Relaxed structures from a DFT study of the reaction Hf-O-H* + Hf(NMe2)4 → Hf-O-Hf(NMe2)3* + HNMe2 (next cycle's ligand exchange; following O-H* + HfCl4 → O-HfCl3* + HCl and then O-HfCl3* + H2O → O-HfCl2(OH)* + HCl and then O-HfCl2(OH)* + H2O → O-HfCl(OH)2* + HCl and then O-HfCl(OH)2* + H2O → O-Hf(OH)3* + HCl; the grafted Hf is bonded to one O and one OH of the surface) on α-cristobalite SiO2(101) with 4.9 single silanols per nm²

They can include metastable forms and reference structures, such as a clean host or a free molecule. Learned potentials proposed many of the starting structures, and made any amorphous part.

A slab (C8H42Hf2N4O67Si32), relaxed in r2SCAN+rVV10 with the first 40 atoms held:
155
Lattice="12.8567 0 0 -2.0524 12.6918 0 0 0 32.5" pbc="T T F"
H 7.08 2.814 6
H 3.353 5.987 6
H -0.375 9.16 6
H 8.755 12.333 6
H 1.73 0.184 6.474
H 10.859 3.357 6.474
H 7.132 6.53 6.474
H 3.405 9.703 6.474
O 5.86 1.102 7.332
O 2.133 4.275 7.332
O 11.262 7.448 7.332
O 7.535 10.621 7.332
Si 6.589 2.542 7.355
Si 2.862 5.715 7.355
Si -0.866 8.888 7.355
Si 8.264 12.061 7.355
Si 2.254 0.294 7.843
O 9.266 0.518 7.774
Si 11.383 3.467 7.843
O 5.539 3.691 7.774
Si 7.656 6.64 7.843
O 1.812 6.864 7.774
Si 3.929 9.813 7.843
O 10.942 10.037 7.774
O 0 2.816 7.898
O 9.129 5.989 7.898
O 5.402 9.162 7.898
O 1.675 12.335 7.898
Si 5.232 0.017 8.345
O 2.383 1.84 8.29
Si 1.505 3.19 8.345
O 11.512 5.013 8.29
Si 10.634 6.363 8.345
O 7.785 8.186 8.29
Si 6.907 9.536 8.345
O 4.058 11.358 8.29
O 7.806 2.577 8.414
O 4.078 5.75 8.414
O 0.351 8.923 8.414
O 9.48 12.096 8.414
Si 1.65 8.064 8.849
Si 9.109 1.721 8.85
O 10.407 2.679 8.864
Si 5.377 4.89 8.851
O 6.676 5.851 8.863
O 2.953 9.02 8.864
Si 10.781 11.237 8.855
O -0.776 12.195 8.863
O 5.223 0.663 9.824
O 1.523 3.851 9.812
O 10.658 7.015 9.819
O 6.902 10.18 9.831
O 5.202 4.287 10.34
O 1.457 7.46 10.332
O 10.596 10.654 10.35
O 8.952 1.145 10.354
O 9.164 5.391 11.232
Si 4.552 0.464 11.278
O 0.102 2.19 11.252
Si 0.862 3.62 11.26
Si 9.976 6.791 11.258
O 5.44 8.567 11.292
Si 6.258 9.964 11.291
O 1.731 11.735 11.297
O 3.562 1.685 11.627
O -0.175 4.819 11.581
O 8.975 8.014 11.584
O 5.265 11.187 11.669
Si 9.454 1.405 11.875
Si 5.68 4.519 11.87
Si 1.932 7.695 11.861
Si 11.094 10.869 11.88
O 7.151 3.912 12.138
O 3.399 7.063 12.113
O -0.302 10.238 12.124
O 10.908 0.784 12.166
O 9.561 2.976 12.21
O 5.814 6.102 12.174
O 2.076 9.262 12.191
O -1.638 12.438 12.229
Si 4.942 7.441 12.348
O 5.761 0.515 12.366
Si 12.47 1.136 12.391
O 2.025 3.685 12.376
Si 8.691 4.327 12.364
O 11.128 6.795 12.394
O 7.426 9.979 12.409
Si 1.245 10.64 12.406
Si -0.399 5.936 12.734
Si 5.04 12.394 12.718
O 8.379 0.656 12.835
Si 3.328 2.809 12.787
O 4.626 3.785 12.845
O 0.871 6.935 12.819
Si 8.756 9.119 12.751
O 10.028 10.111 12.84
O 8.923 4.986 13.836
O -0.123 1.784 13.857
O 5.155 8.017 13.864
O 1.559 11.209 13.863
H 0.799 1.779 14.162
O 2.938 2.156 14.201
H 9.83 4.936 14.172
O -0.753 5.223 14.154
H 6.046 7.96 14.235
O 8.406 8.39 14.164
O 4.711 11.754 14.218
H -0.251 4.442 14.409
H 8.842 7.555 14.364
H 5.217 10.976 14.493
H 3.595 1.604 14.713
H 4.136 8.998 14.949
H 2.347 6.34 15.11
H 0.22 7.678 15.475
Hf 2.757 11.415 15.459
O 4.658 0.725 15.55
O 3.865 9.687 15.578
H 0.674 9.957 16.118
H 5.071 1.311 16.188
C 2.492 6.364 16.203
H 6.029 8.984 16.344
H 3.566 6.348 16.399
C 0.458 7.54 16.545
H 2.06 5.432 16.603
H 6.278 7.245 16.614
O 1.385 10.408 16.582
H -0.006 6.585 16.838
N 1.879 7.535 16.805
H 5.548 11.066 16.996
C 6.067 8.211 17.111
H -0.052 8.321 17.116
H 7.228 0.06 17.415
N 3.532 11.395 17.547
Hf 3.008 9.073 17.605
C 4.96 11.699 17.661
H 6.937 8.424 17.751
N 4.844 8.167 17.875
H 4.995 0.605 18.304
H 1.728 12.008 18.448
H 5.2 6.184 18.53
C 2.795 12.223 18.502
H 5.327 11.529 18.682
C 4.986 7.184 18.94
H 0.569 8.091 19.301
H 4.072 7.114 19.529
H 3.129 12.042 19.529
H 5.816 7.437 19.617
N 2.398 9.086 19.564
C 1.175 8.528 20.095
H 4.174 9.989 20.232
H 0.566 9.287 20.611
C 3.231 9.6 20.627
H 1.38 7.731 20.829
H 2.74 10.408 21.191
H 3.484 8.812 21.355

A slab (C8H42Hf2N4O67Si32), relaxed in r2SCAN+rVV10 with the first 40 atoms held:
155
Lattice="12.8567 0 0 -2.0524 12.6918 0 0 0 32.5" pbc="T T F"
H 7.08 2.814 6
H 3.353 5.987 6
H -0.375 9.16 6
H 8.755 12.333 6
H 1.73 0.184 6.474
H 10.859 3.357 6.474
H 7.132 6.53 6.474
H 3.405 9.703 6.474
O 5.86 1.102 7.332
O 2.133 4.275 7.332
O 11.262 7.448 7.332
O 7.535 10.621 7.332
Si 6.589 2.542 7.355
Si 2.862 5.715 7.355
Si -0.866 8.888 7.355
Si 8.264 12.061 7.355
Si 2.254 0.294 7.843
O 9.266 0.518 7.774
Si 11.383 3.467 7.843
O 5.539 3.691 7.774
Si 7.656 6.64 7.843
O 1.812 6.864 7.774
Si 3.929 9.813 7.843
O 10.942 10.037 7.774
O 0 2.816 7.898
O 9.129 5.989 7.898
O 5.402 9.162 7.898
O 1.675 12.335 7.898
Si 5.232 0.017 8.345
O 2.383 1.84 8.29
Si 1.505 3.19 8.345
O 11.512 5.013 8.29
Si 10.634 6.363 8.345
O 7.785 8.186 8.29
Si 6.907 9.536 8.345
O 4.058 11.358 8.29
O 7.806 2.577 8.414
O 4.078 5.75 8.414
O 0.351 8.923 8.414
O 9.48 12.096 8.414
Si 1.646 8.064 8.843
Si 10.779 11.238 8.85
Si 9.106 1.719 8.855
O 10.408 2.674 8.865
Si 5.377 4.894 8.858
O 6.683 5.845 8.863
O 2.952 9.016 8.867
O -0.774 12.193 8.863
O 5.248 0.659 9.828
O 1.545 3.828 9.823
O 10.642 6.995 9.831
O 6.963 10.164 9.83
O 1.402 7.461 10.321
O 10.578 10.662 10.342
O 8.929 1.143 10.359
O 5.18 4.358 10.37
O 0.082 2.156 11.222
O 5.541 8.443 11.204
O 1.755 11.662 11.209
Si 4.581 0.392 11.272
Si 0.878 3.567 11.263
O 9.243 5.32 11.285
Si 10.01 6.747 11.292
Si 6.314 9.861 11.27
O -0.14 4.774 11.595
O 5.272 11.059 11.603
O 3.591 1.597 11.664
O 8.992 7.945 11.659
Si 1.926 7.653 11.833
Si 9.415 1.338 11.893
Si 5.66 4.544 11.909
Si 11.087 10.869 11.865
O 3.403 7.034 11.997
O 10.89 0.742 12.145
O 7.133 3.921 12.111
O -0.308 10.224 12.071
O 2.047 9.215 12.227
O -1.629 12.434 12.237
O 9.491 2.894 12.302
Si 1.234 10.618 12.344
O 5.771 0.365 12.381
Si 12.445 1.115 12.368
O 2.025 3.571 12.398
Si 8.673 4.285 12.402
O 5.768 6.095 12.356
O 11.194 6.768 12.394
Si 4.918 7.47 12.353
O 7.445 9.891 12.423
Si 5.049 12.221 12.691
O 8.371 0.507 12.829
Si 3.354 2.737 12.804
Si -0.359 5.886 12.752
O 0.923 6.877 12.84
Si 8.804 9.083 12.805
O 10.039 10.123 12.836
O 4.627 3.734 12.851
O -0.17 1.796 13.83
O 5.055 8.272 13.752
O 1.53 11.26 13.781
O 8.822 4.944 13.88
O 4.728 11.437 14.138
H 0.738 1.752 14.166
O 3.009 2.091 14.241
H 9.718 5.064 14.216
O -0.689 5.156 14.168
H 5.197 10.588 14.219
H -0.359 4.258 14.292
O 8.71 8.445 14.287
H 4.25 8.479 14.295
H 8.179 7.652 14.4
H 2.267 8.87 14.473
H 3.693 1.558 14.71
O 2.957 9.213 15.053
H -0.75 7.724 15.157
H -0.053 9.341 15.163
H 2.662 6.49 15.341
H 4.394 6.092 15.379
Hf 2.744 11.344 15.358
O 4.926 0.63 15.521
C -0.391 8.529 15.814
H 5.456 1.289 15.971
C 3.482 6.174 15.992
H 5.385 9.235 16.016
H 3.244 5.158 16.346
H -1.28 8.886 16.364
H 6.087 10.808 16.478
H 0.067 6.037 16.65
N 0.66 8.073 16.69
H 0.457 10.776 16.686
C 5.382 10.018 16.775
O 1.412 10.836 16.767
N 4.031 10.549 16.985
N 3.653 7.092 17.102
Hf 2.494 8.778 17.288
C 0.275 6.843 17.367
H 5.665 6.546 17.474
H 5.78 9.57 17.695
H 4.733 12.41 17.755
H 1.074 6.503 18.034
C 4.691 6.618 17.987
H -0.628 6.984 17.982
C 4.089 11.567 18.047
H 3.091 11.945 18.271
H 4.463 5.615 18.382
H 4.817 7.282 18.844
H 4.502 11.155 18.973
H 0.211 9.061 19.219
N 2.309 9.017 19.317
H 4.35 9.095 19.825
C 1.013 9.138 19.956
C 3.364 9.12 20.297
H 0.906 10.106 20.471
H 0.855 8.352 20.71
H 3.301 10.059 20.87
H 3.329 8.295 21.025

A slab (C8H42Hf2N4O67Si32), relaxed in r2SCAN+rVV10 with the first 40 atoms held:
155
Lattice="12.8567 0 0 -2.0524 12.6918 0 0 0 32.5" pbc="T T F"
H 7.08 2.814 6
H 3.353 5.987 6
H -0.375 9.16 6
H 8.755 12.333 6
H 1.73 0.184 6.474
H 10.859 3.357 6.474
H 7.132 6.53 6.474
H 3.405 9.703 6.474
O 5.86 1.102 7.332
O 2.133 4.275 7.332
O 11.262 7.448 7.332
O 7.535 10.621 7.332
Si 6.589 2.542 7.355
Si 2.862 5.715 7.355
Si -0.866 8.888 7.355
Si 8.264 12.061 7.355
Si 2.254 0.294 7.843
O 9.266 0.518 7.774
Si 11.383 3.467 7.843
O 5.539 3.691 7.774
Si 7.656 6.64 7.843
O 1.812 6.864 7.774
Si 3.929 9.813 7.843
O 10.942 10.037 7.774
O 0 2.816 7.898
O 9.129 5.989 7.898
O 5.402 9.162 7.898
O 1.675 12.335 7.898
Si 5.232 0.017 8.345
O 2.383 1.84 8.29
Si 1.505 3.19 8.345
O 11.512 5.013 8.29
Si 10.634 6.363 8.345
O 7.785 8.186 8.29
Si 6.907 9.536 8.345
O 4.058 11.358 8.29
O 7.806 2.577 8.414
O 4.078 5.75 8.414
O 0.351 8.923 8.414
O 9.48 12.096 8.414
Si 1.645 8.064 8.843
Si 10.779 11.238 8.849
Si 9.106 1.719 8.855
O 10.408 2.674 8.865
Si 5.377 4.895 8.859
O 6.683 5.845 8.862
O 2.952 9.015 8.867
O -0.775 12.193 8.863
O 5.247 0.657 9.829
O 1.545 3.825 9.824
O 10.644 6.995 9.83
O 6.967 10.163 9.829
O 1.397 7.462 10.319
O 10.578 10.661 10.342
O 8.926 1.145 10.36
O 5.182 4.363 10.373
O 0.075 2.158 11.222
O 5.54 8.443 11.2
O 1.75 11.664 11.209
Si 4.58 0.391 11.273
Si 0.877 3.565 11.263
O 9.244 5.316 11.281
Si 10.01 6.745 11.29
Si 6.316 9.859 11.268
O -0.139 4.775 11.594
O 5.273 11.058 11.598
O 3.594 1.599 11.664
O 8.99 7.942 11.655
Si 1.921 7.654 11.831
Si 9.409 1.337 11.896
Si 5.657 4.55 11.914
Si 11.083 10.87 11.865
O 3.399 7.034 11.99
O 10.885 0.743 12.147
O 7.131 3.931 12.121
O -0.312 10.225 12.075
O 2.043 9.216 12.226
O -1.634 12.436 12.234
O 9.484 2.892 12.309
Si 1.23 10.62 12.346
O 5.769 0.359 12.382
Si 12.439 1.116 12.368
O 2.021 3.565 12.401
Si 8.674 4.288 12.404
O 5.762 6.101 12.363
O 11.193 6.766 12.394
Si 4.911 7.476 12.35
O 7.443 9.886 12.424
Si 5.047 12.214 12.691
O 8.366 0.503 12.831
Si 3.354 2.736 12.806
Si -0.36 5.885 12.752
O 0.921 6.877 12.84
Si 8.804 9.078 12.803
O 10.033 10.124 12.834
O 4.622 3.74 12.852
O 5.035 8.29 13.743
O -0.176 1.795 13.831
O 1.529 11.261 13.782
O 8.833 4.957 13.877
O 4.727 11.417 14.131
H 0.729 1.743 14.172
O 3.017 2.089 14.243
H 9.732 5.051 14.217
O -0.691 5.153 14.167
H 5.175 10.554 14.19
H -0.35 4.261 14.296
O 8.712 8.43 14.28
H 4.228 8.479 14.291
H 8.253 7.59 14.374
H 2.246 8.875 14.467
H 3.704 1.556 14.707
H -0.757 7.769 15.129
O 2.932 9.208 15.056
H -0.082 9.395 15.182
H 4.286 6.082 15.35
H 2.568 6.537 15.302
Hf 2.748 11.342 15.358
O 4.952 0.627 15.508
C -0.432 8.569 15.809
H 5.502 1.287 15.93
C 3.369 6.18 15.954
H 5.351 9.186 16.019
H 3.092 5.164 16.28
H -1.342 8.905 16.334
H 6.078 10.751 16.466
H 0.002 6.078 16.649
N 0.596 8.113 16.713
H 0.451 10.82 16.69
C 5.363 9.974 16.772
O 1.407 10.858 16.768
N 4.021 10.529 16.983
N 3.554 7.062 17.09
Hf 2.449 8.783 17.29
C 0.195 6.88 17.374
H 5.527 6.418 17.51
H 5.756 9.528 17.695
H 4.759 12.377 17.749
C 4.54 6.516 17.993
H -0.722 7.021 17.967
C 4.097 11.549 18.042
H 0.977 6.536 18.058
H 4.256 5.511 18.346
H 3.106 11.949 18.263
H 4.665 7.147 18.874
H 4.499 11.131 18.971
H 0.2 9.04 19.274
N 2.3 9.003 19.323
H 4.352 9.062 19.786
C 1.018 9.106 19.993
C 3.377 9.092 20.28
H 0.92 10.063 20.529
H 0.88 8.305 20.736
H 3.334 10.025 20.863
H 3.352 8.261 21.002

A slab (C8H42Hf2N4O67Si32), relaxed in r2SCAN+rVV10 with the first 40 atoms held:
155
Lattice="12.8567 0 0 -2.0524 12.6918 0 0 0 32.5" pbc="T T F"
H 7.08 2.814 6
H 3.353 5.987 6
H -0.375 9.16 6
H 8.755 12.333 6
H 1.73 0.184 6.474
H 10.859 3.357 6.474
H 7.132 6.53 6.474
H 3.405 9.703 6.474
O 5.86 1.102 7.332
O 2.133 4.275 7.332
O 11.262 7.448 7.332
O 7.535 10.621 7.332
Si 6.589 2.542 7.355
Si 2.862 5.715 7.355
Si -0.866 8.888 7.355
Si 8.264 12.061 7.355
Si 2.254 0.294 7.843
O 9.266 0.518 7.774
Si 11.383 3.467 7.843
O 5.539 3.691 7.774
Si 7.656 6.64 7.843
O 1.812 6.864 7.774
Si 3.929 9.813 7.843
O 10.942 10.037 7.774
O 0 2.816 7.898
O 9.129 5.989 7.898
O 5.402 9.162 7.898
O 1.675 12.335 7.898
Si 5.232 0.017 8.345
O 2.383 1.84 8.29
Si 1.505 3.19 8.345
O 11.512 5.013 8.29
Si 10.634 6.363 8.345
O 7.785 8.186 8.29
Si 6.907 9.536 8.345
O 4.058 11.358 8.29
O 7.806 2.577 8.414
O 4.078 5.75 8.414
O 0.351 8.923 8.414
O 9.48 12.096 8.414
Si 1.648 8.067 8.848
Si 10.78 11.238 8.85
Si 9.105 1.717 8.858
O 10.407 2.674 8.865
Si 5.377 4.894 8.852
O 6.682 5.845 8.865
O 2.955 9.016 8.866
O -0.774 12.193 8.864
O 5.234 0.676 9.818
O 1.544 3.825 9.825
O 10.643 6.987 9.836
O 6.965 10.17 9.824
O 1.424 7.502 10.345
O 10.581 10.659 10.342
O 8.927 1.14 10.363
O 5.173 4.334 10.352
O 0.098 2.133 11.221
O 5.567 8.44 11.211
O 1.832 11.617 11.2
Si 4.598 0.378 11.27
Si 0.887 3.547 11.266
O 9.275 5.297 11.306
Si 10.029 6.732 11.305
Si 6.332 9.864 11.269
O -0.137 4.745 11.613
O 5.274 11.045 11.605
O 3.567 1.542 11.693
O 9.003 7.919 11.683
Si 9.42 1.313 11.9
Si 5.675 4.502 11.881
Si 1.958 7.655 11.861
Si -1.739 10.851 11.858
O 3.439 7.036 12.007
O -0.268 10.219 12.03
O 10.899 0.717 12.131
O 7.15 3.88 12.067
O -1.616 12.414 12.248
O 5.816 0.411 12.344
O 9.504 2.866 12.324
O 5.784 6.049 12.336
O 2.075 9.203 12.331
Si 12.451 1.092 12.364
O 2.041 3.552 12.394
Si 8.68 4.255 12.4
O 11.223 6.758 12.397
Si 4.969 7.448 12.353
O 7.485 9.91 12.395
Si 1.262 10.623 12.361
Si 5.047 12.205 12.696
O 8.386 0.477 12.844
Si 3.36 2.708 12.81
O 4.655 3.684 12.83
Si -0.336 5.869 12.76
O 0.957 6.844 12.843
Si 8.823 9.084 12.803
O 10.088 10.085 12.836
O 5.145 8.243 13.743
O -0.177 1.78 13.827
O 1.506 11.333 13.767
O 8.771 4.905 13.888
H 4.871 10.479 14.089
O 4.658 11.43 14.115
H 0.723 1.721 14.181
H 9.655 5.082 14.231
O -0.65 5.153 14.189
O 3.033 2.125 14.276
H -0.376 4.234 14.284
O 8.69 8.473 14.297
H 2.693 9.058 14.292
H 8.029 7.785 14.419
H 4.873 7.825 14.656
H 3.747 1.651 14.766
H 4.509 5.421 14.795
O 2.953 9.448 15.135
H 5.856 1.271 15.212
H 2.951 6.056 15.351
Hf 2.583 11.505 15.447
O 5.083 0.76 15.455
H 6.546 6.385 15.516
C 3.985 5.868 15.65
H -0.081 7.327 15.712
H 0.512 8.995 15.666
H 5.547 9.879 16.037
N 4.642 7.114 16.068
C 0.306 8.152 16.325
C 6.042 6.847 16.379
H 3.978 5.118 16.453
H 6.574 7.769 16.625
H 0.181 11.245 16.672
O 1.106 11.487 16.693
H 5.852 11.492 16.658
C 5.349 10.545 16.886
N 1.5 7.746 17.043
H -0.498 8.444 17.017
Hf 3.373 8.509 17.026
N 3.907 10.712 17.113
H 0.927 5.717 17.173
H 6.154 6.151 17.221
C 1.241 6.546 17.823
H 5.837 10.119 17.775
H 4.096 12.482 18.279
H 2.135 6.233 18.367
C 3.716 11.456 18.367
H 0.44 6.708 18.558
H 2.656 11.507 18.611
H 5.892 7.845 18.872
N 3.832 8.257 19.021
H 4.245 10.965 19.192
C 5.125 8.026 19.626
H 1.857 8.693 19.61
C 2.837 8.494 20.051
H 5.453 8.883 20.238
H 5.107 7.151 20.293
H 2.737 7.624 20.718
H 3.101 9.355 20.683

A slab (H18HfO67Si32), relaxed in r2SCAN+rVV10 with the first 40 atoms held:
118
Lattice="12.8567 0 0 -2.0524 12.6918 0 0 0 32.5" pbc="T T F"
H 7.08 2.814 6
H 3.353 5.987 6
H -0.375 9.16 6
H 8.755 12.333 6
H 1.73 0.184 6.474
H 10.859 3.357 6.474
H 7.132 6.53 6.474
H 3.405 9.703 6.474
O 5.86 1.102 7.332
O 2.133 4.275 7.332
O 11.262 7.448 7.332
O 7.535 10.621 7.332
Si 6.589 2.542 7.355
Si 2.862 5.715 7.355
Si -0.866 8.888 7.355
Si 8.264 12.061 7.355
Si 2.254 0.294 7.843
O 9.266 0.518 7.774
Si 11.383 3.467 7.843
O 5.539 3.691 7.774
Si 7.656 6.64 7.843
O 1.812 6.864 7.774
Si 3.929 9.813 7.843
O 10.942 10.037 7.774
O 0 2.816 7.898
O 9.129 5.989 7.898
O 5.402 9.162 7.898
O 1.675 12.335 7.898
Si 5.232 0.017 8.345
O 2.383 1.84 8.29
Si 1.505 3.19 8.345
O 11.512 5.013 8.29
Si 10.634 6.363 8.345
O 7.785 8.186 8.29
Si 6.907 9.536 8.345
O 4.058 11.358 8.29
O 7.806 2.577 8.414
O 4.078 5.75 8.414
O 0.351 8.923 8.414
O 9.48 12.096 8.414
Si 9.108 1.721 8.849
Si 1.649 8.062 8.849
Si 10.78 11.238 8.85
O 10.408 2.677 8.864
Si 5.377 4.892 8.853
O 6.679 5.848 8.863
O 2.951 9.02 8.865
O -0.774 12.193 8.864
O 5.243 0.661 9.827
O 1.544 3.84 9.819
O 10.639 7.009 9.824
O 6.922 10.159 9.835
O 8.946 1.134 10.348
O 5.185 4.316 10.349
O 1.444 7.458 10.331
O 10.581 10.662 10.343
O 0.107 2.172 11.23
Si 4.582 0.428 11.278
Si 0.884 3.593 11.265
O 9.2 5.382 11.285
Si 9.997 6.791 11.288
O 5.472 8.527 11.312
Si 6.292 9.916 11.296
O 1.771 11.693 11.269
O -0.142 4.792 11.599
O 8.998 8.008 11.643
O 5.287 11.146 11.641
O 3.583 1.632 11.651
Si 9.461 1.384 11.865
Si 5.689 4.526 11.876
Si 1.953 7.658 11.853
Si -1.751 10.871 11.861
O 10.918 0.755 12.135
O 7.154 3.882 12.085
O 3.419 7.024 12.066
O -0.29 10.216 12.052
O 9.563 2.949 12.214
O 2.097 9.229 12.201
O -1.6 12.439 12.221
O 5.82 6.089 12.252
O 5.78 0.451 12.38
Si 12.474 1.12 12.366
O 2.037 3.611 12.396
Si 8.684 4.299 12.378
O 11.182 6.791 12.386
Si 4.945 7.438 12.404
O 7.453 9.959 12.417
Si 1.248 10.597 12.35
Si -0.368 5.914 12.749
Si 5.076 12.335 12.699
O 8.397 0.618 12.829
Si 3.363 2.772 12.794
O 4.649 3.753 12.844
O 0.911 6.904 12.834
Si 8.8 9.132 12.801
O 10.06 10.14 12.846
O -0.146 1.783 13.835
O 1.506 11.187 13.823
O 8.809 4.893 13.88
O 5.198 7.999 13.895
H 0.761 1.748 14.172
O 3.027 2.123 14.235
H 9.692 5.109 14.204
O -0.701 5.197 14.17
O 4.756 11.665 14.192
H -0.365 4.306 14.307
O 8.656 8.492 14.277
H 7.874 7.957 14.444
H 4.603 8.599 14.394
H 5.295 10.908 14.463
H 3.724 1.629 14.72
Hf 2.71 11.391 15.333
O 4.987 0.665 15.506
H 5.761 1.229 15.534
O 3.851 9.729 15.541
H 3.611 9.13 16.253
O 1.639 11.037 16.877
H 1.044 11.35 17.554

A slab (C6H35Hf2N3O67Si32), relaxed in r2SCAN+rVV10 with the first 40 atoms held:
145
Lattice="12.8567 0 0 -2.0524 12.6918 0 0 0 32.5" pbc="T T F"
H 7.08 2.814 6
H 3.353 5.987 6
H -0.375 9.16 6
H 8.755 12.333 6
H 1.73 0.184 6.474
H 10.859 3.357 6.474
H 7.132 6.53 6.474
H 3.405 9.703 6.474
O 5.86 1.102 7.332
O 2.133 4.275 7.332
O 11.262 7.448 7.332
O 7.535 10.621 7.332
Si 6.589 2.542 7.355
Si 2.862 5.715 7.355
Si -0.866 8.888 7.355
Si 8.264 12.061 7.355
Si 2.254 0.294 7.843
O 9.266 0.518 7.774
Si 11.383 3.467 7.843
O 5.539 3.691 7.774
Si 7.656 6.64 7.843
O 1.812 6.864 7.774
Si 3.929 9.813 7.843
O 10.942 10.037 7.774
O 0 2.816 7.898
O 9.129 5.989 7.898
O 5.402 9.162 7.898
O 1.675 12.335 7.898
Si 5.232 0.017 8.345
O 2.383 1.84 8.29
Si 1.505 3.19 8.345
O 11.512 5.013 8.29
Si 10.634 6.363 8.345
O 7.785 8.186 8.29
Si 6.907 9.536 8.345
O 4.058 11.358 8.29
O 7.806 2.577 8.414
O 4.078 5.75 8.414
O 0.351 8.923 8.414
O 9.48 12.096 8.414
Si 9.107 1.72 8.85
Si 1.648 8.062 8.849
Si 10.777 11.238 8.848
O 10.408 2.675 8.865
Si 5.377 4.895 8.857
O 6.682 5.846 8.862
O 2.951 9.019 8.866
O -0.774 12.19 8.865
O 5.256 0.66 9.829
O 1.548 3.819 9.829
O 10.634 7.002 9.828
O 6.947 10.168 9.827
O 8.934 1.132 10.348
O 1.435 7.46 10.332
O 10.555 10.662 10.338
O 5.182 4.353 10.366
O 0.094 2.146 11.231
O 5.53 8.456 11.225
O 1.755 11.664 11.197
Si 4.58 0.393 11.266
Si 0.887 3.559 11.273
O 9.231 5.338 11.288
Si 10.002 6.761 11.293
Si 6.306 9.873 11.272
O -0.129 4.767 11.608
O 5.269 11.077 11.612
O 3.587 1.593 11.658
O 8.989 7.961 11.666
Si 9.434 1.349 11.873
Si 5.675 4.537 11.901
Si 1.944 7.655 11.855
Si 11.082 10.853 11.855
O -0.312 10.194 12.013
O 10.898 0.729 12.131
O 7.145 3.903 12.096
O 3.417 7.037 12.052
O 2.074 9.226 12.212
O -1.62 12.416 12.236
O 9.524 2.907 12.258
O 5.784 6.087 12.345
Si 1.22 10.595 12.299
O 5.758 0.366 12.391
Si 12.452 1.098 12.367
O 2.031 3.55 12.415
Si 8.682 4.282 12.394
O 11.195 6.774 12.383
Si 4.939 7.468 12.383
O 7.451 9.925 12.407
Si 5.064 12.253 12.685
O 8.374 0.547 12.816
Si 3.371 2.729 12.806
O 4.645 3.722 12.843
Si -0.361 5.893 12.751
O 0.918 6.883 12.837
Si 8.792 9.099 12.81
O 10.056 10.105 12.846
O -0.178 1.766 13.837
O 5.161 8.247 13.779
O 1.458 11.249 13.752
O 8.816 4.899 13.886
H 0.723 1.719 14.185
O 3.059 2.069 14.247
H 9.704 5.09 14.212
O -0.716 5.171 14.166
O 4.755 11.516 14.155
H -0.367 4.284 14.311
O 8.651 8.482 14.296
H 5.171 10.645 14.275
H 4.455 8.526 14.413
H 7.875 7.943 14.475
H 3.027 5.22 14.56
H 3.752 1.585 14.74
H 0.011 9.156 14.894
H -1.03 7.735 15.025
Hf 2.724 11.298 15.221
H 1.535 5.61 15.435
H 5.168 6.04 15.458
O 3.552 9.547 15.451
C 2.603 5.425 15.556
C -0.479 8.486 15.607
O 4.974 0.53 15.674
H 5.579 1.133 16.106
H -1.238 9.074 16.149
H 2.738 4.508 16.152
N 3.241 6.564 16.177
C 4.652 6.306 16.394
N 0.482 7.877 16.5
Hf 2.447 8.369 16.723
H -0.613 6.092 16.789
H 5.157 7.185 16.808
O 1.641 10.607 16.763
H 4.805 5.473 17.098
H 0.805 10.855 17.16
C -0.14 6.899 17.368
H 0.602 6.442 18.03
H -0.919 7.349 18.004
N 3.061 8.401 18.671
H 3.356 10.484 18.743
H 2.952 6.326 18.961
C 3.46 9.601 19.377
C 3.214 7.232 19.512
H 4.509 9.546 19.709
H 4.251 7.122 19.865
H 2.846 9.768 20.275
H 2.573 7.287 20.405
